Relaxed structures from a DFT study of the coincidence interface of Ru(0001) with Si-terminated 3C-SiC(111)

They can include metastable forms and reference structures, such as a clean host or a free molecule. Learned potentials proposed many of the starting structures, and made any amorphous part.

A slab (C36Ru84Si36, net moment 2.9 μB), relaxed in r2SCAN with the first 30 atoms held:
156
Lattice="8.1126 4.6838 0 -8.1126 4.6838 0 0 0 35.8992" pbc="T T F"
Si 0.049 0.054 14.068
Si -2.673 1.611 14.068
Si 2.736 1.611 14.068
Si -5.364 3.159 14.068
Si 0.044 3.159 14.068
Si 5.452 3.159 14.068
Si -2.655 4.737 14.068
Si 2.754 4.737 14.068
Si 0.032 6.295 14.068
C 0.943 1.608 14.542
C -1.761 6.291 14.542
C 3.647 6.291 14.542
C -1.761 3.169 14.718
C 3.647 3.169 14.718
C 0.943 7.853 14.718
C -4.465 4.73 14.753
C 0.943 4.73 14.753
C 6.351 4.73 14.753
Ru -1.767 1.611 16.581
Ru 0.943 1.608 16.635
Ru -5.817 3.943 16.581
Ru -0.408 3.943 16.581
Ru 5 3.943 16.581
Ru -3.108 3.953 16.581
Ru 2.301 3.953 16.581
Ru -4.471 6.294 16.581
Ru -1.761 6.291 16.635
Ru 0.937 6.294 16.581
Ru 3.647 6.291 16.635
Ru -0.404 8.637 16.581
Si 0.041 0.045 6.546
Si -2.661 1.608 6.546
Si 2.747 1.608 6.546
Si -5.367 3.17 6.546
Si 0.041 3.17 6.546
Si 5.449 3.17 6.546
Si -2.663 4.729 6.546
Si 2.745 4.729 6.546
Si 0.043 6.291 6.546
C 0.943 1.608 7.133
C -1.761 3.169 7.139
C 3.647 3.169 7.139
C -4.465 4.73 7.14
C 0.943 4.73 7.14
C 6.351 4.73 7.14
C -1.761 6.291 7.133
C 3.647 6.291 7.133
C 0.943 7.853 7.139
Si 0.943 1.608 9.037
Si -1.761 3.169 9.044
Si 3.647 3.169 9.044
Si -4.465 4.73 9.045
Si 0.943 4.73 9.045
Si 6.351 4.73 9.045
Si -1.761 6.291 9.037
Si 3.647 6.291 9.037
Si 0.943 7.853 9.044
C -0.856 1.608 9.653
C -3.566 3.165 9.653
C 1.843 3.165 9.653
C -6.271 4.733 9.653
C -0.862 4.733 9.653
C 4.546 4.733 9.653
C -3.56 6.292 9.653
C 1.849 6.292 9.653
C -0.861 7.849 9.653
Si -0.856 1.608 11.552
Si -3.566 3.166 11.552
Si 1.843 3.166 11.552
Si -6.27 4.733 11.552
Si -0.862 4.733 11.552
Si 4.546 4.733 11.552
Si -3.56 6.292 11.552
Si 1.848 6.292 11.552
Si -0.861 7.849 11.552
C 0.032 0.034 12.161
C -2.647 1.606 12.161
C 2.762 1.606 12.161
C -5.373 3.184 12.161
C 0.036 3.184 12.161
C 5.444 3.184 12.161
C -2.672 4.718 12.161
C 2.736 4.718 12.161
C 0.057 6.289 12.161
Ru -3.104 2.396 18.666
Ru -0.42 2.393 18.666
Ru 2.305 2.396 18.666
Ru -7.168 4.718 18.666
Ru -4.465 4.73 18.667
Ru -1.76 4.718 18.666
Ru 0.943 4.73 18.667
Ru 3.649 4.718 18.666
Ru 6.351 4.73 18.667
Ru -3.124 7.077 18.666
Ru -0.4 7.079 18.666
Ru 2.284 7.077 18.666
Ru -1.761 1.608 20.791
Ru 0.943 1.608 20.806
Ru -5.818 3.95 20.791
Ru -3.113 3.949 20.791
Ru -0.41 3.95 20.791
Ru 2.295 3.949 20.791
Ru 4.998 3.95 20.791
Ru -4.465 6.292 20.791
Ru -1.761 6.291 20.806
Ru 0.944 6.292 20.791
Ru 3.647 6.291 20.806
Ru -0.409 8.633 20.791
Ru -3.11 2.39 22.938
Ru -0.412 2.39 22.938
Ru 2.298 2.39 22.938
Ru -7.17 4.727 22.938
Ru -4.465 4.73 22.943
Ru -1.762 4.727 22.938
Ru 0.943 4.73 22.943
Ru 3.647 4.727 22.938
Ru 6.351 4.73 22.943
Ru -3.116 7.074 22.938
Ru -0.406 7.074 22.938
Ru 2.292 7.074 22.938
Ru -1.761 1.608 25.079
Ru 0.943 1.608 25.079
Ru -5.818 3.949 25.079
Ru -3.113 3.949 25.079
Ru -0.41 3.949 25.079
Ru 2.296 3.949 25.079
Ru 4.999 3.949 25.079
Ru -4.466 6.292 25.079
Ru -1.761 6.291 25.079
Ru 0.943 6.292 25.079
Ru 3.647 6.291 25.079
Ru -0.408 8.633 25.079
Ru -3.112 2.389 27.214
Ru -0.41 2.389 27.214
Ru 2.296 2.389 27.214
Ru -7.17 4.729 27.214
Ru -4.465 4.73 27.217
Ru -1.761 4.729 27.214
Ru 0.943 4.73 27.217
Ru 3.647 4.729 27.214
Ru 6.351 4.73 27.217
Ru -3.114 7.073 27.214
Ru -0.408 7.072 27.214
Ru 2.294 7.073 27.214
Ru -1.761 1.609 29.264
Ru 0.943 1.608 29.263
Ru -5.819 3.949 29.264
Ru -3.112 3.948 29.264
Ru -0.411 3.949 29.264
Ru 2.296 3.948 29.264
Ru 4.998 3.949 29.264
Ru -4.465 6.293 29.264
Ru -1.761 6.291 29.263
Ru 0.944 6.293 29.264
Ru 3.647 6.291 29.263
Ru -0.408 8.632 29.264

A slab (C36Ru84Si36), relaxed in r2SCAN with the first 30 atoms held:
156
Lattice="8.1126 4.6838 0 -8.1126 4.6838 0 0 0 36.012" pbc="T T F"
Si 0.05 0.054 16.375
Si -2.672 1.611 16.375
Si 2.737 1.611 16.375
Si -5.364 3.159 16.375
Si 0.045 3.159 16.375
Si 5.453 3.159 16.375
Si -2.654 4.737 16.375
Si 2.754 4.737 16.375
Si 0.032 6.295 16.375
C 0.944 1.608 16.85
C -1.76 6.291 16.85
C 3.648 6.291 16.85
C -1.76 3.169 17.025
C 3.648 3.169 17.025
C 0.944 7.853 17.025
C -4.465 4.73 17.06
C 0.944 4.73 17.06
C 6.352 4.73 17.06
Ru -1.766 1.61 18.889
Ru 0.944 1.608 18.942
Ru -5.816 3.943 18.889
Ru -0.408 3.943 18.889
Ru 5.001 3.943 18.889
Ru -3.107 3.953 18.889
Ru 2.301 3.953 18.889
Ru -4.471 6.294 18.889
Ru -1.76 6.291 18.942
Ru 0.938 6.294 18.889
Ru 3.648 6.291 18.942
Ru -0.403 8.637 18.889
Ru -1.813 1.607 6.554
Ru -5.79 3.904 6.554
Ru -0.382 3.904 6.554
Ru 5.027 3.904 6.554
Ru -3.086 3.995 6.554
Ru 2.322 3.995 6.554
Ru -4.517 6.291 6.554
Ru 0.891 6.291 6.554
Ru -0.382 8.679 6.554
Ru 0.944 1.608 7.091
Ru -1.76 6.291 7.091
Ru 3.648 6.291 7.091
Si -2.527 1.608 8.803
Si -5.433 3.285 8.803
Si -0.025 3.285 8.803
Si 5.384 3.285 8.803
Si -2.729 4.614 8.803
Si 2.679 4.614 8.803
Si -5.232 6.291 8.803
Si 0.177 6.291 8.803
Si -0.025 9.298 8.803
C 0.944 1.608 9.292
C -1.76 6.291 9.292
C 3.648 6.291 9.292
C -1.76 3.169 9.54
C 3.648 3.169 9.54
C -4.465 4.73 9.541
C 0.944 4.73 9.541
C 6.352 4.73 9.541
C 0.944 7.853 9.54
Si 0.944 1.608 11.288
Si -1.76 6.291 11.288
Si 3.648 6.291 11.288
Si -1.76 3.169 11.382
Si 3.648 3.169 11.382
Si -4.465 4.73 11.383
Si 0.944 4.73 11.383
Si 6.352 4.73 11.383
Si 0.944 7.853 11.382
C -0.838 1.608 11.965
C -3.573 3.151 11.965
C 1.835 3.151 11.965
C -6.278 4.748 11.965
C -0.87 4.748 11.965
C 4.539 4.748 11.965
C -3.542 6.292 11.965
C 1.866 6.292 11.965
C -0.869 7.834 11.965
Si -0.844 1.608 13.859
Si -3.57 3.156 13.859
Si 1.838 3.156 13.859
Si -6.275 4.743 13.859
Si -0.867 4.743 13.859
Si 4.542 4.743 13.859
Si -3.548 6.292 13.859
Si 1.86 6.292 13.859
Si -0.866 7.839 13.859
C 0.03 0.03 14.472
C -2.641 1.605 14.472
C 2.767 1.605 14.472
C -5.374 3.188 14.472
C 0.034 3.188 14.472
C 5.443 3.188 14.472
C -2.674 4.713 14.472
C 2.734 4.713 14.472
C 0.063 6.289 14.472
Ru -3.103 2.396 20.967
Ru -0.419 2.393 20.967
Ru 2.305 2.396 20.967
Ru -7.167 4.719 20.967
Ru -4.465 4.73 20.97
Ru -1.759 4.719 20.967
Ru 0.944 4.73 20.97
Ru 3.65 4.719 20.967
Ru 6.352 4.73 20.97
Ru -3.123 7.076 20.967
Ru -0.399 7.079 20.967
Ru 2.285 7.076 20.967
Ru -1.76 1.609 23.096
Ru 0.944 1.608 23.109
Ru -5.818 3.949 23.096
Ru -3.112 3.949 23.096
Ru -0.409 3.949 23.096
Ru 2.297 3.949 23.096
Ru 4.999 3.949 23.096
Ru -4.464 6.293 23.096
Ru -1.76 6.291 23.109
Ru 0.944 6.293 23.096
Ru 3.648 6.291 23.109
Ru -0.407 8.633 23.096
Ru -3.109 2.39 25.256
Ru -0.411 2.39 25.256
Ru 2.299 2.39 25.256
Ru -7.169 4.727 25.256
Ru -4.465 4.73 25.26
Ru -1.76 4.727 25.256
Ru 0.944 4.73 25.26
Ru 3.648 4.727 25.256
Ru 6.352 4.73 25.26
Ru -3.115 7.074 25.256
Ru -0.405 7.074 25.256
Ru 2.293 7.074 25.256
Ru -1.76 1.608 27.388
Ru 0.944 1.608 27.387
Ru -5.817 3.949 27.388
Ru -3.112 3.949 27.388
Ru -0.409 3.949 27.388
Ru 2.297 3.949 27.388
Ru 5 3.949 27.388
Ru -4.465 6.292 27.388
Ru -1.76 6.291 27.387
Ru 0.944 6.292 27.388
Ru 3.648 6.291 27.387
Ru -0.408 8.633 27.388
Ru -3.108 2.39 29.434
Ru -0.412 2.391 29.434
Ru 2.301 2.39 29.434
Ru -7.17 4.725 29.434
Ru -4.465 4.73 29.436
Ru -1.761 4.725 29.434
Ru 0.944 4.73 29.436
Ru 3.647 4.725 29.434
Ru 6.352 4.73 29.436
Ru -3.116 7.075 29.434
Ru -0.404 7.074 29.434
Ru 2.292 7.075 29.434

A slab (C36Ru84Si36, net moment 9.5 μB), relaxed in r2SCAN with the first 30 atoms held:
156
Lattice="8.1126 4.6838 0 -8.1126 4.6838 0 0 0 36.012" pbc="T T F"
Si 0.053 0.053 16.375
Si -2.669 1.61 16.375
Si 2.739 1.61 16.375
Si -5.361 3.158 16.375
Si 0.048 3.158 16.375
Si 5.456 3.158 16.375
Si -2.651 4.737 16.375
Si 2.757 4.737 16.375
Si 0.035 6.294 16.375
C 0.947 1.607 16.85
C -1.757 6.291 16.85
C 3.651 6.291 16.85
C -1.757 3.168 17.025
C 3.651 3.168 17.025
C 0.947 7.852 17.025
C -4.462 4.729 17.06
C 0.947 4.729 17.06
C 6.355 4.729 17.06
Ru -1.764 1.61 18.889
Ru 0.947 1.607 18.942
Ru -5.813 3.942 18.889
Ru -0.405 3.942 18.889
Ru 5.004 3.942 18.889
Ru -3.104 3.953 18.889
Ru 2.304 3.953 18.889
Ru -4.468 6.293 18.889
Ru -1.757 6.291 18.942
Ru 0.941 6.293 18.889
Ru 3.651 6.291 18.942
Ru -0.4 8.636 18.889
Ru -1.896 1.607 6.531
Ru -5.744 3.829 6.531
Ru -0.336 3.829 6.531
Ru 5.072 3.829 6.531
Ru -3.04 4.069 6.531
Ru 2.368 4.069 6.531
Ru -4.6 6.291 6.531
Ru 0.808 6.291 6.531
Ru -0.336 8.753 6.531
Ru 0.947 1.607 7.079
Ru -1.757 6.291 7.079
Ru 3.651 6.291 7.079
Si -2.534 1.607 8.808
Si -5.425 3.276 8.808
Si -0.017 3.276 8.808
Si 5.391 3.276 8.808
Si -2.721 4.621 8.808
Si 2.687 4.621 8.808
Si -5.238 6.291 8.808
Si 0.17 6.291 8.808
Si -0.017 9.305 8.808
C 0.947 1.607 9.305
C -1.757 6.291 9.305
C 3.651 6.291 9.305
C -1.757 3.168 9.536
C 3.651 3.168 9.536
C -4.462 4.729 9.536
C 0.947 4.729 9.536
C 6.355 4.729 9.536
C 0.947 7.852 9.536
Si 0.947 1.607 11.292
Si -1.757 6.291 11.292
Si 3.651 6.291 11.292
Si -1.757 3.168 11.381
Si 3.651 3.168 11.381
Si -4.462 4.729 11.382
Si 0.947 4.729 11.382
Si 6.355 4.729 11.382
Si 0.947 7.852 11.381
C -0.836 1.607 11.965
C -3.57 3.151 11.965
C 1.839 3.151 11.965
C -6.275 4.746 11.965
C -0.866 4.746 11.965
C 4.542 4.746 11.965
C -3.541 6.291 11.965
C 1.868 6.291 11.965
C -0.865 7.835 11.965
Si -0.842 1.607 13.859
Si -3.567 3.155 13.859
Si 1.841 3.155 13.859
Si -6.272 4.742 13.859
Si -0.864 4.742 13.859
Si 4.545 4.742 13.859
Si -3.546 6.291 13.859
Si 1.863 6.291 13.859
Si -0.863 7.839 13.859
C 0.033 0.029 14.472
C -2.638 1.604 14.472
C 2.77 1.604 14.472
C -5.371 3.187 14.472
C 0.037 3.187 14.472
C 5.445 3.187 14.472
C -2.671 4.713 14.472
C 2.737 4.713 14.472
C 0.066 6.288 14.472
Ru -3.101 2.395 20.967
Ru -0.416 2.392 20.967
Ru 2.308 2.395 20.967
Ru -7.164 4.718 20.967
Ru -4.462 4.729 20.97
Ru -1.756 4.718 20.967
Ru 0.947 4.729 20.97
Ru 3.653 4.718 20.967
Ru 6.355 4.729 20.97
Ru -3.12 7.075 20.967
Ru -0.396 7.079 20.967
Ru 2.288 7.075 20.967
Ru -1.757 1.608 23.096
Ru 0.947 1.607 23.109
Ru -5.815 3.949 23.096
Ru -3.109 3.948 23.096
Ru -0.406 3.949 23.096
Ru 2.3 3.948 23.096
Ru 5.002 3.949 23.096
Ru -4.461 6.292 23.096
Ru -1.757 6.291 23.109
Ru 0.947 6.292 23.096
Ru 3.651 6.291 23.109
Ru -0.405 8.632 23.096
Ru -3.106 2.389 25.257
Ru -0.408 2.389 25.257
Ru 2.302 2.389 25.257
Ru -7.166 4.726 25.257
Ru -4.462 4.729 25.261
Ru -1.757 4.726 25.257
Ru 0.947 4.729 25.261
Ru 3.651 4.726 25.257
Ru 6.355 4.729 25.261
Ru -3.113 7.073 25.257
Ru -0.402 7.073 25.257
Ru 2.296 7.073 25.257
Ru -1.758 1.607 27.389
Ru 0.947 1.607 27.388
Ru -5.814 3.948 27.389
Ru -3.109 3.949 27.389
Ru -0.406 3.948 27.389
Ru 2.299 3.949 27.389
Ru 5.003 3.948 27.389
Ru -4.462 6.291 27.389
Ru -1.757 6.291 27.388
Ru 0.947 6.291 27.389
Ru 3.651 6.291 27.388
Ru -0.405 8.632 27.389
Ru -3.105 2.389 29.435
Ru -0.409 2.39 29.435
Ru 2.303 2.389 29.435
Ru -7.167 4.725 29.435
Ru -4.462 4.729 29.437
Ru -1.758 4.725 29.435
Ru 0.947 4.729 29.437
Ru 3.65 4.725 29.435
Ru 6.355 4.729 29.437
Ru -3.113 7.074 29.435
Ru -0.401 7.073 29.435
Ru 2.296 7.074 29.435

A periodic cell (C36Ru84Si36), relaxed in r2SCAN with the first 30 atoms held:
156
Lattice="8.1126 4.6838 0 -8.1126 4.6838 0 0 0 25.0647" pbc="T T T"
Ru -1.767 1.611 0.905
Ru -5.817 3.943 0.905
Ru -0.408 3.943 0.905
Ru 5 3.943 0.905
Ru -3.108 3.953 0.905
Ru 2.301 3.953 0.905
Ru -4.471 6.294 0.905
Ru 0.937 6.294 0.905
Ru -0.404 8.637 0.905
Ru 0.943 1.608 0.958
Ru -1.761 6.291 0.958
Ru 3.647 6.291 0.958
Si 0.049 0.054 23.456
Si -2.673 1.611 23.456
Si 2.736 1.611 23.456
Si -5.364 3.159 23.456
Si 0.044 3.159 23.456
Si 5.452 3.159 23.456
Si -2.655 4.737 23.456
Si 2.754 4.737 23.456
Si 0.032 6.295 23.456
C 0.943 1.608 23.93
C -1.761 6.291 23.93
C 3.647 6.291 23.93
C -1.761 3.169 24.106
C 3.647 3.169 24.106
C -4.465 4.73 24.141
C 0.943 4.73 24.141
C 6.351 4.73 24.141
C 0.943 7.853 24.106
Ru -3.104 2.395 2.99
Ru -0.42 2.393 2.99
Ru 2.304 2.395 2.99
Ru -7.168 4.719 2.99
Ru -4.465 4.73 2.992
Ru -1.76 4.719 2.99
Ru 0.943 4.73 2.992
Ru 3.649 4.719 2.99
Ru 6.351 4.73 2.992
Ru -3.124 7.077 2.99
Ru -0.4 7.079 2.99
Ru 2.285 7.077 2.99
Ru -1.762 1.607 5.115
Ru 0.943 1.608 5.129
Ru -5.816 3.949 5.115
Ru -0.408 3.949 5.115
Ru 5 3.949 5.115
Ru -3.113 3.951 5.115
Ru 2.295 3.951 5.115
Ru -4.466 6.291 5.115
Ru -1.761 6.291 5.129
Ru 0.942 6.291 5.115
Ru 3.647 6.291 5.129
Ru -0.409 8.634 5.115
Ru -3.11 2.389 7.257
Ru -0.411 2.391 7.257
Ru 2.299 2.389 7.257
Ru -7.171 4.727 7.257
Ru -4.465 4.73 7.275
Ru -1.763 4.727 7.257
Ru 0.943 4.73 7.275
Ru 3.646 4.727 7.257
Ru 6.351 4.73 7.275
Ru -3.115 7.075 7.257
Ru -0.406 7.072 7.257
Ru 2.293 7.075 7.257
Ru -1.756 1.613 9.409
Ru 0.943 1.608 9.413
Ru -3.111 3.942 9.409
Ru 2.297 3.942 9.409
Ru -5.825 3.952 9.409
Ru -0.417 3.952 9.409
Ru 4.992 3.952 9.409
Ru -4.46 6.297 9.409
Ru -1.761 6.291 9.413
Ru 0.949 6.297 9.409
Ru 3.647 6.291 9.413
Ru -0.407 8.626 9.409
Ru -3.117 2.378 11.528
Ru -0.398 2.39 11.528
Ru 2.291 2.378 11.528
Ru -7.176 4.739 11.528
Ru -4.465 4.73 11.51
Ru -1.768 4.739 11.528
Ru 0.943 4.73 11.51
Ru 3.641 4.739 11.528
Ru 6.351 4.73 11.51
Ru -3.103 7.073 11.528
Ru -0.413 7.062 11.528
Ru 2.306 7.073 11.528
Ru -1.799 1.599 13.581
Ru -5.791 3.921 13.581
Ru -0.383 3.921 13.581
Ru 5.025 3.921 13.581
Ru -3.102 3.986 13.581
Ru 2.307 3.986 13.581
Ru -4.503 6.283 13.581
Ru 0.905 6.283 13.581
Ru -0.397 8.67 13.581
Ru 0.943 1.608 13.722
Ru -1.761 6.291 13.722
Ru 3.647 6.291 13.722
Si -2.604 1.603 15.888
Si -5.391 3.222 15.888
Si 0.017 3.222 15.888
Si 5.425 3.222 15.888
Si -8.105 4.682 15.888
Si -2.696 4.682 15.888
Si 2.712 4.682 15.888
Si -5.308 6.286 15.888
Si 0.1 6.286 15.888
C 0.943 1.608 16.428
C -1.761 6.291 16.428
C 3.647 6.291 16.428
C -1.761 3.169 16.584
C 3.647 3.169 16.584
C -4.465 4.73 16.597
C 0.943 4.73 16.597
C 6.351 4.73 16.597
C 0.943 7.853 16.584
Si 0.943 1.608 18.39
Si -1.761 3.169 18.447
Si 3.647 3.169 18.447
Si -1.761 6.291 18.39
Si 3.647 6.291 18.39
Si 0.943 7.853 18.447
Si -4.465 4.73 18.453
Si 0.943 4.73 18.453
Si 6.351 4.73 18.453
C -0.845 1.609 19.048
C -3.57 3.156 19.048
C 1.838 3.156 19.048
C -6.277 4.742 19.048
C -0.868 4.742 19.048
C 4.54 4.742 19.048
C -3.55 6.293 19.048
C 1.859 6.293 19.048
C -0.866 7.84 19.048
Si -0.849 1.609 20.939
Si -3.568 3.16 20.939
Si 1.84 3.16 20.939
Si -6.274 4.739 20.939
Si -0.866 4.739 20.939
Si 4.543 4.739 20.939
Si -3.554 6.292 20.939
Si 1.855 6.292 20.939
Si -0.864 7.843 20.939
C 0.03 0.031 21.555
C -2.644 1.605 21.555
C 2.765 1.605 21.555
C -5.374 3.187 21.555
C 0.034 3.187 21.555
C 5.443 3.187 21.555
C -2.674 4.715 21.555
C 2.734 4.715 21.555
C 0.061 6.289 21.555

A slab (C36Ru84Si36, net moment 8.7 μB), relaxed in r2SCAN with the first 30 atoms held:
156
Lattice="8.1126 4.6838 0 -8.1126 4.6838 0 0 0 35.8992" pbc="T T F"
Si 0.049 0.054 14.068
Si -2.673 1.611 14.068
Si 2.736 1.611 14.068
Si -5.364 3.159 14.068
Si 0.044 3.159 14.068
Si 5.452 3.159 14.068
Si -2.655 4.737 14.068
Si 2.754 4.737 14.068
Si 0.032 6.295 14.068
C 0.943 1.608 14.542
C -1.761 6.291 14.542
C 3.647 6.291 14.542
C -1.761 3.169 14.718
C 3.647 3.169 14.718
C 0.943 7.853 14.718
C -4.465 4.73 14.753
C 0.943 4.73 14.753
C 6.351 4.73 14.753
Ru -1.767 1.611 16.581
Ru 0.943 1.608 16.635
Ru -5.817 3.943 16.581
Ru -0.408 3.943 16.581
Ru 5 3.943 16.581
Ru -3.108 3.953 16.581
Ru 2.301 3.953 16.581
Ru -4.471 6.294 16.581
Ru -1.761 6.291 16.635
Ru 0.937 6.294 16.581
Ru 3.647 6.291 16.635
Ru -0.404 8.637 16.581
Si 0.041 0.046 6.542
Si -2.661 1.608 6.542
Si 2.747 1.608 6.542
Si -5.367 3.17 6.542
Si 0.041 3.17 6.542
Si 5.45 3.17 6.542
Si -2.663 4.729 6.542
Si 2.745 4.729 6.542
Si 0.043 6.291 6.542
C 0.943 1.608 7.134
C -1.761 3.169 7.139
C 3.647 3.169 7.139
C -4.465 4.73 7.14
C 0.943 4.73 7.14
C 6.351 4.73 7.14
C -1.761 6.291 7.134
C 3.647 6.291 7.134
C 0.943 7.853 7.139
Si 0.943 1.608 9.038
Si -1.761 3.169 9.044
Si 3.647 3.169 9.044
Si -4.465 4.73 9.046
Si 0.943 4.73 9.046
Si 6.351 4.73 9.046
Si -1.761 6.291 9.038
Si 3.647 6.291 9.038
Si 0.943 7.853 9.044
C -0.856 1.608 9.652
C -3.565 3.165 9.652
C 1.843 3.165 9.652
C -6.271 4.733 9.652
C -0.862 4.733 9.652
C 4.546 4.733 9.652
C -3.56 6.292 9.652
C 1.848 6.292 9.652
C -0.861 7.849 9.652
Si -0.856 1.608 11.552
Si -3.565 3.166 11.552
Si 1.843 3.166 11.552
Si -6.27 4.733 11.552
Si -0.862 4.733 11.552
Si 4.547 4.733 11.552
Si -3.56 6.292 11.552
Si 1.848 6.292 11.552
Si -0.861 7.85 11.552
C 0.032 0.034 12.16
C -2.647 1.606 12.16
C 2.761 1.606 12.16
C -5.373 3.184 12.16
C 0.036 3.184 12.16
C 5.444 3.184 12.16
C -2.672 4.718 12.16
C 2.736 4.718 12.16
C 0.057 6.289 12.16
Ru -3.104 2.396 18.666
Ru -0.42 2.393 18.666
Ru 2.305 2.396 18.666
Ru -7.168 4.718 18.666
Ru -4.465 4.73 18.666
Ru -1.76 4.718 18.666
Ru 0.943 4.73 18.666
Ru 3.649 4.718 18.666
Ru 6.351 4.73 18.666
Ru -3.124 7.077 18.666
Ru -0.4 7.079 18.666
Ru 2.284 7.077 18.666
Ru -1.761 1.608 20.791
Ru 0.943 1.608 20.805
Ru -5.818 3.95 20.791
Ru -3.113 3.949 20.791
Ru -0.41 3.95 20.791
Ru 2.295 3.949 20.791
Ru 4.998 3.95 20.791
Ru -4.465 6.292 20.791
Ru -1.761 6.291 20.805
Ru 0.944 6.292 20.791
Ru 3.647 6.291 20.805
Ru -0.409 8.633 20.791
Ru -3.11 2.39 22.937
Ru -0.412 2.39 22.937
Ru 2.298 2.39 22.937
Ru -7.17 4.727 22.937
Ru -4.465 4.73 22.942
Ru -1.761 4.727 22.937
Ru 0.943 4.73 22.942
Ru 3.647 4.727 22.937
Ru 6.351 4.73 22.942
Ru -3.116 7.074 22.937
Ru -0.406 7.074 22.937
Ru 2.292 7.074 22.937
Ru -1.761 1.608 25.079
Ru 0.943 1.608 25.078
Ru -5.818 3.949 25.079
Ru -3.113 3.949 25.079
Ru -0.41 3.949 25.079
Ru 2.296 3.949 25.079
Ru 4.999 3.949 25.079
Ru -4.466 6.292 25.079
Ru -1.761 6.291 25.078
Ru 0.943 6.292 25.079
Ru 3.647 6.291 25.078
Ru -0.408 8.633 25.079
Ru -3.112 2.389 27.214
Ru -0.41 2.389 27.214
Ru 2.296 2.389 27.214
Ru -7.17 4.729 27.214
Ru -4.465 4.73 27.216
Ru -1.761 4.729 27.214
Ru 0.943 4.73 27.216
Ru 3.647 4.729 27.214
Ru 6.351 4.73 27.216
Ru -3.114 7.073 27.214
Ru -0.408 7.072 27.214
Ru 2.294 7.073 27.214
Ru -1.761 1.609 29.263
Ru 0.943 1.608 29.262
Ru -5.819 3.949 29.263
Ru -3.112 3.948 29.263
Ru -0.411 3.949 29.263
Ru 2.296 3.948 29.263
Ru 4.998 3.949 29.263
Ru -4.465 6.293 29.263
Ru -1.761 6.291 29.262
Ru 0.944 6.293 29.263
Ru 3.647 6.291 29.262
Ru -0.408 8.632 29.263
